Computed properties of CaRh2Sn7 (I4/mmm)

This crystal was built from CaIr2In7 (I4/mmm; itself a constructed crystal) by replacing In by Sn, then replacing Ir by Rh.

How was it computed?
r2SCAN: meta-GGA DFT (our DFT code), gave the structure
HSE06: hybrid DFT (our DFT code), relaxed for itself
PBEsol: plane-wave DFT (our DFT code), relaxed for itself
MACE-MPA-0: machine-learned potential, relaxed for itself

Computing times, on virtual CPUs of a shared AMD EPYC server
Method | k-points | One run
r2SCAN (our DFT code) | 7×7×7 | 94 s on 1 CPU
r2SCAN (VASP) | 7×7×7 | not given
PBEsol (our DFT code) | 7×7×7 | 55 s on 1 CPU
MS-B86bl (VASP) | 7×7×7 | not given
r2SCAN+rVV10 (our DFT code) | 7×7×7 | 70 s on 1 CPU
HSE06 (our DFT code) | 7×7×7 | 66 s on 16 CPUs
MACE-MPA-0 | n/a | under 1 s on 1 CPU
PBEsol+DMFT (w2dynamics) | 8×8×8 | not given
One run is the wall time to compute the 10-atom cell from scratch, at fixed geometry with those k-points, plus any analysis of its bands, orbitals and charges, which differs between methods. DMFT's k-points and times are for primitive cells, which can have fewer atoms, and one run covers its bands and all the iterations of its loop.

HSE06 tends to make a metal's bands too wide and its moments too large, so a GGA is often nearer to measurement. The density of states is a broadened average over interpolated bands, and can be 20% or more from the value at the Fermi level itself.

Where are the atoms?
The crystal is tetragonal, I4/mmm (No. 139), with a = 4.593 Å, c = 22.109 Å. Its sites are Ca 2a (0, 0, 0); Sn 2b (0, 0, 1/2), 4d (0, 1/2, 1/4), 8g (0, 1/2, 0.1106); Rh 4e (0, 0, 0.1782).

What does the calculation predict?
Property | r2SCAN | HSE06 | PBEsol | MACE-MPA-0
Formation energy (eV/atom) | −0.355 | −0.426 | −0.428 | −0.387
Volume per atom (Å³) | 23.32 | 23.13 | 22.82 | 23.99
Bulk modulus (GPa) | n/a | n/a | 78 | 63
Density of states at E_F (states/eV per atom) | 0.40 | 0.34 | 0.45 | n/a
Shear modulus (GPa) | n/a | n/a | 25 | 24
Debye temperature from elasticity (K) | n/a | n/a | 211 | 209
Highest phonon at Γ (cm⁻¹) | n/a | n/a | 189 | 163

It has no band gap in r2SCAN. It has none in HSE06 either. Dynamical mean-field theory (PBEsol+DMFT in w2dynamics; U = 4.5 eV and J = 0.67 eV on Rh d) describes the paramagnet at 600 K. Such results depend on U and J. The paramagnet is a Fermi liquid. It has a mass enhancement of 1.0 and no large unscreened d moment.

What is known of its stability?
At 0 K, PBEsol finds no imaginary vibration at the zone centre.